Relaxed surfaces of MgFeGaO4 (P4122)

Miller indices refer to the conventional cell with roughly a = 5.9 Å, c = 8.3 Å. A slab's termination, or an adsorbate's site, needn't be the most stable one. Unless it was free, the lattice is the bulk crystal's, which may come from another functional.

A (110) slab (16 Fe, 16 Ga, 16 Mg and 64 O atoms), relaxed in r2SCAN+U:
112
Lattice="8.3318 0 0 0 8.3386 0 0 0 30.9971" pbc="T T F"
O 6.369 4.707 7.985
O 6.169 1.097 8.144
Ga 6.745 2.805 8.121
O 4.09 3.035 8.128
Mg 4.084 1.014 8.214
O 2.103 1.113 8.182
O 0.163 3.186 8.222
O 8.269 7.167 8.153
Mg 6.342 7.403 8.176
Fe 2.154 3.047 8.339
O 1.94 4.977 8.285
Fe 0.093 5.271 8.332
O 4.413 7.408 8.27
Ga 1.033 8.319 9.141
Ga 4.957 4.278 9.16
O 6.283 3.032 10.12
Fe 4.129 7.279 10.099
O 6.245 7.33 10.249
O 4.24 0.989 10.3
Fe 6.229 0.978 10.324
O 8.255 1.054 10.317
O 2.103 3.133 10.313
O 0.008 5.167 10.286
Mg 2.074 5.207 10.301
O 4.109 5.306 10.345
O 2.115 7.28 10.317
Mg 0.091 3.126 10.365
Ga 3.157 2.055 11.379
Ga 7.301 6.265 11.362
O 6.307 1.074 12.313
Mg 6.262 3.152 12.33
O 4.115 7.28 12.3
O 2.03 0.979 12.419
Fe 0.019 1.054 12.399
O 8.309 3.058 12.364
O 4.224 3.158 12.43
Mg 4.172 5.222 12.366
O 6.235 5.18 12.429
O 2.104 5.275 12.358
Fe 2.117 7.272 12.379
O 0.07 7.363 12.411
Ga 1.051 4.171 13.423
Ga 5.196 8.324 13.407
O 0.025 1.021 14.397
Fe 4.183 3.099 14.425
O 6.205 3.188 14.426
O 4.235 5.152 14.437
Fe 6.259 5.237 14.43
O 2.077 7.314 14.397
Mg 2.09 1.017 14.487
O 4.157 1.106 14.474
O 2.153 3.1 14.512
O 8.283 5.235 14.518
O 6.277 7.234 14.467
Mg 0.018 7.312 14.476
Ga 7.297 2.088 15.497
Ga 3.131 6.251 15.5
Mg 4.184 1.027 16.521
O 2.111 1.104 16.53
O 4.117 3.103 16.479
O 6.319 5.239 16.485
O 8.323 7.233 16.523
Mg 6.256 7.322 16.51
O 6.243 1.025 16.601
Fe 2.093 3.102 16.567
O 0.069 3.186 16.56
Fe 0.018 5.24 16.572
O 2.04 5.151 16.571
O 4.191 7.318 16.6
Ga 1.03 0.015 17.59
Ga 5.217 4.168 17.574
O 4.235 0.976 18.586
Fe 6.283 1.067 18.618
Mg 0.006 3.117 18.632
O 6.27 3.064 18.639
O 2.069 3.159 18.568
O 0.058 5.18 18.567
O 4.144 5.281 18.633
Fe 4.185 7.285 18.598
O 6.196 7.36 18.578
O 8.281 1.059 18.698
Mg 2.096 5.187 18.668
O 2.141 7.265 18.684
Ga 3.135 2.073 19.636
Ga 7.323 6.284 19.618
Mg 4.257 5.213 20.632
O 2.079 1.008 20.748
O 6.281 1.058 20.681
O 8.275 3.032 20.653
Mg 6.24 3.131 20.696
O 4.174 3.172 20.711
O 6.269 5.205 20.684
O 0.075 7.349 20.697
O 4.089 7.285 20.68
Fe 2.064 7.361 20.673
Fe 8.295 1.059 20.898
O 2.118 5.306 20.877
Ga 0.791 4.061 21.837
Ga 5.199 0.02 21.856
O 0.247 0.931 22.728
Fe 4.259 3.067 22.665
O 6.106 3.362 22.712
Fe 6.32 5.292 22.658
Mg 2.176 0.935 22.821
O 4.103 1.172 22.844
O 4.328 5.152 22.775
O 6.269 7.225 22.815
Mg 8.25 7.324 22.783
O 8.256 5.304 22.869
Ga 2.579 5.533 22.876
O 2.003 7.242 22.854
O 2.203 3.632 23.012

A (110) slab (16 Fe, 16 Ga, 16 Mg and 64 O atoms, net moment 0.3 μB), relaxed in r2SCAN+U with the first 52 atoms held:
112
Lattice="8.3318 0 0 0 8.3386 0 0 0 30.0173" pbc="T T F"
Mg 4.166 1.022 11.371
O 6.231 1.025 11.448
O 2.101 1.099 11.374
Fe 2.083 3.094 11.424
O 0.056 3.189 11.419
O 2.026 5.149 11.419
Fe 0 5.244 11.424
O 8.313 7.24 11.374
O 4.184 7.314 11.448
Mg 6.249 7.317 11.371
Ga 1.041 0 12.444
Ga 5.207 4.169 12.424
O 4.222 0.98 13.449
Fe 6.249 1.075 13.444
O 2.065 3.145 13.42
O 0.018 5.194 13.42
Fe 4.166 7.264 13.444
O 6.192 7.359 13.449
O 8.275 1.07 13.539
Mg 0 3.148 13.497
O 6.267 3.07 13.494
Mg 2.083 5.191 13.497
O 4.148 5.268 13.494
O 2.139 7.269 13.539
Ga 3.124 2.075 14.519
Ga 7.29 6.264 14.519
O 6.305 1.07 15.499
Mg 6.249 3.148 15.54
O 8.313 3.07 15.543
Mg 4.166 5.191 15.54
O 2.101 5.268 15.543
O 4.109 7.269 15.499
O 2.026 0.98 15.589
Fe 0 1.075 15.594
O 4.184 3.145 15.618
O 6.231 5.194 15.618
Fe 2.083 7.264 15.594
O 0.056 7.359 15.589
Ga 5.207 0 16.593
Ga 1.041 4.169 16.613
O 0.018 1.025 17.589
Fe 4.166 3.094 17.613
O 6.192 3.189 17.618
O 4.222 5.149 17.618
Fe 6.249 5.244 17.613
O 2.065 7.314 17.589
Mg 2.083 1.022 17.666
O 4.148 1.099 17.663
O 2.139 3.099 17.708
O 8.275 5.239 17.708
O 6.267 7.24 17.663
Mg 0 7.317 17.666
O 6.466 1.014 7.209
O 0.039 2.919 7.23
O 2.044 5.419 7.23
O 3.949 7.325 7.209
O 1.868 0.826 7.273
Mg 6.361 3.021 7.27
O 4.401 3.363 7.303
O 6.013 4.976 7.303
Mg 4.054 5.318 7.27
O 0.215 7.513 7.273
Fe 8.331 1.046 7.374
Fe 2.084 7.292 7.374
Ga 5.207 0 8.191
Ga 1.041 4.169 8.214
Fe 4.182 3.111 9.212
Fe 6.233 5.227 9.212
O 0.037 1.01 9.335
Mg 2.099 1.04 9.333
O 4.156 1.118 9.285
O 2.152 3.112 9.332
O 6.216 3.168 9.331
O 4.199 5.171 9.331
O 8.263 5.227 9.332
O 6.258 7.22 9.285
O 2.046 7.328 9.335
Mg 8.316 7.298 9.333
Ga 7.288 2.1 10.378
Ga 3.126 6.239 10.378
O 4.101 3.099 11.338
O 6.314 5.24 11.338
Ga 7.3 2.104 18.657
Ga 3.114 6.235 18.657
Mg 4.162 1.03 19.702
O 6.226 1.024 19.741
O 2.104 1.111 19.74
O 4.103 3.102 19.699
O 0.054 3.189 19.741
O 2.029 5.15 19.741
O 6.312 5.237 19.699
O 8.31 7.227 19.74
O 4.189 7.314 19.741
Mg 6.253 7.309 19.702
Fe 2.082 3.098 19.758
Fe 0 5.241 19.758
Ga 1.041 0 20.836
Ga 5.207 4.169 20.819
Fe 6.321 1.117 21.672
Fe 4.094 7.222 21.672
O 4.282 0.927 21.817
Mg 8.28 3.08 21.776
O 2.018 3.196 21.788
O 0.065 5.142 21.788
Mg 2.134 5.258 21.776
O 6.132 7.412 21.817
O 8.238 1.061 21.875
O 6.262 3.04 21.853
O 4.153 5.299 21.853
O 2.177 7.277 21.875
Ga 3.123 2.055 22.826
Ga 7.292 6.284 22.826

A (001) slab (16 Fe, 16 Ga, 16 Mg and 64 O atoms), relaxed in r2SCAN+U:
112
Lattice="8.3386 0 0 0 8.3386 0 0 0 30.9835" pbc="T T F"
O 0.499 7.367 7.956
O 3.049 0.9 8.123
O 7.167 5.104 8.118
Ga 6.99 7.808 8.129
Mg 1.072 1.054 8.237
O 7.342 1.216 8.213
O 5.255 3.141 8.185
Mg 5.155 5.11 8.224
O 3.215 5.586 8.187
O 5.279 7.207 8.152
Fe 3.305 7.382 8.23
O 0.806 3.033 8.326
Fe 7.199 3.175 8.327
Ga 4.139 2.048 9.135
Ga 0.113 5.954 9.102
O 7.204 7.327 10.119
Fe 1.109 3.069 10.194
Mg 3.135 5.191 10.193
O 3.187 7.304 10.245
O 5.231 0.955 10.323
O 1.008 1.06 10.293
O 3.084 3.13 10.265
O 7.325 3.137 10.311
O 1.119 5.133 10.346
O 5.169 5.279 10.301
Mg 7.318 1.118 10.355
Fe 5.199 7.237 10.377
Ga 2.081 0.003 11.354
Ga 6.226 4.19 11.37
Mg 3.132 3.146 12.337
O 1.065 3.19 12.306
O 3.066 5.199 12.331
O 5.247 7.35 12.335
O 7.226 1.016 12.365
O 3.187 1.068 12.437
Fe 5.224 1.091 12.359
O 5.172 3.068 12.409
Fe 1.078 5.216 12.377
O 7.351 5.27 12.422
O 1.01 7.225 12.386
Mg 7.327 7.324 12.362
Ga 0.004 2.106 13.405
Ga 4.149 6.248 13.421
O 5.139 1.069 14.394
O 3.132 3.072 14.432
O 0.975 5.238 14.398
O 7.309 7.242 14.435
Mg 1.016 7.316 14.449
O 1.093 1.024 14.467
Fe 3.088 1.082 14.46
Mg 5.177 3.146 14.461
O 7.261 3.194 14.503
O 5.263 5.192 14.473
Fe 7.257 5.251 14.454
O 3.091 7.356 14.509
Ga 6.237 0.005 15.49
Ga 2.068 4.166 15.499
Mg 1.007 1.025 16.528
O 3.091 0.977 16.486
O 5.262 3.147 16.522
Fe 7.258 3.089 16.529
Mg 5.185 5.194 16.539
O 7.26 5.154 16.48
O 1.093 7.318 16.515
Fe 3.088 7.258 16.535
O 7.302 1.099 16.557
O 0.97 3.102 16.594
O 3.14 5.268 16.553
O 5.144 7.272 16.591
Ga 4.173 2.065 17.584
Ga 8.319 6.262 17.568
O 1.003 1.103 18.579
Fe 1.054 3.08 18.63
O 7.356 3.104 18.551
O 3.057 3.155 18.623
Mg 3.157 5.186 18.627
O 5.179 5.285 18.602
O 3.182 7.24 18.566
Fe 5.247 7.293 18.612
O 5.235 0.981 18.682
Mg 7.301 1.025 18.651
O 1.078 5.159 18.654
O 7.235 7.311 18.658
Ga 6.25 4.168 19.635
Ga 2.057 8.32 19.619
Mg 3.149 3.053 20.634
Fe 1.03 5.272 20.613
O 5.288 7.377 20.642
O 3.156 1.034 20.677
O 7.254 1.041 20.724
O 5.177 3.111 20.695
O 1.062 3.216 20.665
O 7.357 5.206 20.744
O 1 7.23 20.687
Fe 5.278 1.102 20.795
Mg 7.305 7.319 20.795
O 3.034 5.183 20.87
Ga 8.308 2.123 21.854
Ga 4.283 6.556 21.887
Fe 3.03 0.996 22.662
O 4.975 1.138 22.662
O 1.086 1.03 22.803
O 3.172 2.956 22.775
Mg 5.241 3.117 22.751
Fe 7.474 5.128 22.759
O 1.11 5.303 22.836
O 7.384 6.924 22.801
Mg 0.986 7.4 22.764
O 7.218 3.271 22.865
Ga 2.821 4.702 22.86
O 2.997 7.406 22.87
O 4.668 5.143 23.032

A (112) slab (16 Fe, 16 Ga, 16 Mg and 64 O atoms), relaxed in r2SCAN+U:
112
Lattice="8.3386 0 0 0 11.7877 0 0 0 26.2136" pbc="T T F"
O 5.183 11.293 7.144
O 5.32 7.933 7.212
O 0.659 8.09 7.259
O 1.317 11.095 7.347
Mg 3.338 11.06 7.312
Fe 7.095 8.133 7.377
Fe 1.076 9.523 8.466
O 2.985 3.719 8.633
Ga 4.187 8.049 8.629
O 3.102 9.557 8.636
Ga 6.179 11.096 8.574
O 2.997 0.725 8.716
O 7.434 3.645 8.666
O 3.068 6.588 8.712
O 7.39 6.658 8.697
Mg 1.112 6.793 8.727
O 7.309 9.566 8.683
Fe 0.966 0.501 8.755
O 7.401 0.733 8.761
Mg 1.047 3.665 8.929
Ga 3.857 2.234 9.103
Ga 6.573 5.139 9.12
Fe 7.264 2.154 10.033
Fe 3.135 5.215 10.007
O 0.989 2.109 10.09
O 1.078 5.223 10.093
O 1.026 8.195 10.118
O 1.074 10.966 10.132
O 5.284 2.22 10.194
O 5.151 5.147 10.224
Mg 7.362 8.162 10.218
Mg 3.126 10.972 10.15
O 5.174 11.025 10.228
O 5.262 8.081 10.253
O 3.139 3.71 11.513
Mg 5.202 0.721 11.632
O 7.271 0.818 11.629
O 7.281 3.608 11.567
O 3.192 6.558 11.599
O 7.232 6.644 11.622
Ga 2.09 8.097 11.616
Fe 5.245 9.604 11.563
Ga 8.328 11.043 11.646
O 3.147 0.669 11.655
Ga 2.067 2.189 11.666
Mg 5.191 3.669 11.683
Ga 0.018 5.16 11.662
Fe 5.22 6.642 11.684
O 3.2 9.614 11.694
O 7.227 9.552 11.699
O 5.252 8.104 13.039
O 5.276 2.198 13.067
Fe 7.274 2.193 13.102
Mg 3.131 5.122 13.062
O 5.189 5.186 13.052
O 1.106 11.048 13.146
O 5.137 11.02 13.054
Fe 3.104 11.052 13.111
O 0.968 2.226 13.16
O 1.083 5.141 13.175
O 1.019 8.06 13.161
Mg 7.301 8.123 13.151
O 7.369 3.631 14.519
O 3.058 3.693 14.514
Fe 1.051 6.603 14.53
Mg 1.022 9.577 14.53
Ga 6.236 11.056 14.547
O 3.102 0.64 14.584
Mg 1.033 0.737 14.582
O 7.317 0.789 14.558
Ga 4.159 2.203 14.568
Ga 6.259 5.148 14.598
O 3.062 6.601 14.592
O 7.361 6.688 14.615
Ga 4.187 8.085 14.552
O 3.112 9.637 14.647
Fe 1.075 3.641 14.651
O 7.309 9.536 14.7
O 1.004 2.22 15.985
Mg 3.192 5.083 15.996
O 1.093 5.164 15.96
O 0.982 8.099 15.99
O 1.115 11.026 16.019
O 5.243 2.28 16.081
Mg 7.296 2.274 16.063
O 5.195 5.051 16.096
O 5.247 8.022 16.121
O 5.158 11.137 16.124
Fe 7.304 8.031 16.207
Fe 3.095 11.092 16.18
Ga 2.404 8.107 17.094
Ga 8.026 11.011 17.111
Mg 5.216 9.58 17.284
O 3.232 0.725 17.452
O 7.166 0.733 17.497
Fe 5.135 0.956 17.459
O 3.139 3.679 17.531
Mg 5.281 6.453 17.486
O 3.22 6.587 17.517
O 7.238 6.658 17.502
O 3.264 9.6 17.547
Ga 2.01 2.149 17.64
O 7.271 3.689 17.577
Ga 0.018 5.196 17.584
O 7.155 9.527 17.581
Fe 5.245 3.722 17.747
Fe 2.926 5.112 18.837
O 5.486 2.15 18.867
Mg 7.507 2.186 18.902
O 4.828 5.155 18.954
O 1.15 5.311 19.001
O 1.013 1.952 19.069

A (100) slab (16 Fe, 16 Ga, 16 Mg and 64 O atoms), relaxed in r2SCAN+U:
112
Lattice="8.3318 0 0 0 11.7925 0 0 0 26.2399" pbc="T T F"
O 6.103 1.613 7.228
O 6.103 7.509 7.228
O 2.44 1.614 7.349
O 2.439 7.51 7.349
Fe 4.331 1.571 7.373
Fe 4.331 7.467 7.373
O 4.099 0.066 8.641
Ga 7.314 1.493 8.614
O 4.099 5.962 8.641
Ga 7.314 7.39 8.614
O 0.043 0.041 8.671
Mg 1.974 0.127 8.683
O 0.092 2.979 8.709
O 4.099 2.981 8.729
O 0.043 5.937 8.671
Mg 1.974 6.024 8.683
O 0.092 8.876 8.709
O 4.099 8.877 8.729
Fe 1.939 2.829 8.771
Fe 1.939 8.725 8.771
Ga 4.97 4.486 9.118
Ga 4.97 10.382 9.118
O 2.109 4.426 10
Mg 8.315 4.508 9.998
O 2.109 10.322 10
Mg 8.315 10.405 9.998
O 2.13 1.505 10.181
Mg 4.152 1.482 10.219
O 6.205 1.522 10.243
O 2.13 7.401 10.181
Mg 4.152 7.378 10.219
O 6.205 7.419 10.243
O 6.305 4.426 10.28
O 6.305 10.323 10.28
Mg 6.279 0.026 11.648
Fe 6.288 2.918 11.617
Ga 3.08 4.426 11.619
Mg 6.279 5.922 11.648
Fe 6.288 8.814 11.617
Ga 3.08 10.322 11.619
O 4.19 0.039 11.651
Ga 1.02 1.481 11.67
O 4.227 2.923 11.673
O 8.288 3.027 11.664
O 8.325 5.833 11.681
O 4.19 5.935 11.651
Ga 1.02 7.377 11.67
O 4.227 8.819 11.673
O 8.288 8.924 11.664
O 8.325 11.729 11.681
Fe 4.16 1.434 13.14
O 6.188 1.498 13.083
O 6.316 4.399 13.062
Fe 8.326 4.462 13.1
Fe 4.16 7.33 13.14
O 6.188 7.394 13.083
O 6.316 10.295 13.062
Fe 8.326 10.358 13.1
O 2.151 1.498 13.178
O 2.022 4.398 13.157
O 2.151 7.394 13.178
O 2.022 10.295 13.157
O 4.159 0.063 14.559
Ga 7.246 1.47 14.621
O 4.123 2.869 14.576
O 0.061 2.973 14.567
Fe 2.122 2.978 14.623
Ga 5.186 4.415 14.57
O 0.025 5.857 14.589
Mg 2.113 5.87 14.592
O 4.159 5.96 14.559
Ga 7.246 7.367 14.621
O 4.123 8.765 14.576
O 0.061 8.87 14.567
Fe 2.122 8.874 14.623
Ga 5.186 10.312 14.57
O 0.025 11.754 14.589
Mg 2.113 11.767 14.592
O 2.139 1.47 15.96
O 2.039 4.374 15.997
Mg 8.318 4.414 16.02
O 2.139 7.366 15.96
O 2.039 10.27 15.997
Mg 8.318 10.311 16.021
O 6.296 4.391 16.059
O 6.296 10.288 16.059
Mg 4.149 1.388 16.242
O 6.275 1.471 16.24
Mg 4.149 7.284 16.242
O 6.275 7.367 16.239
Ga 0.804 1.41 17.122
Ga 0.804 7.307 17.122
O 4.257 2.917 17.531
O 8.265 2.916 17.511
Fe 6.105 3.067 17.469
O 4.257 8.813 17.531
O 8.265 8.812 17.511
Fe 6.105 8.964 17.469
Ga 3.148 4.403 17.625
Mg 6.14 5.769 17.557
O 8.265 5.83 17.599
O 4.209 5.856 17.569
Ga 3.148 10.299 17.625
Mg 6.14 11.665 17.557
O 8.265 11.727 17.599
O 4.209 11.752 17.569
Fe 0.165 4.326 18.867
O 6.605 4.283 18.891
Fe 0.165 10.222 18.867
O 6.605 10.179 18.891
O 1.937 4.283 19.012
O 1.937 10.179 19.012
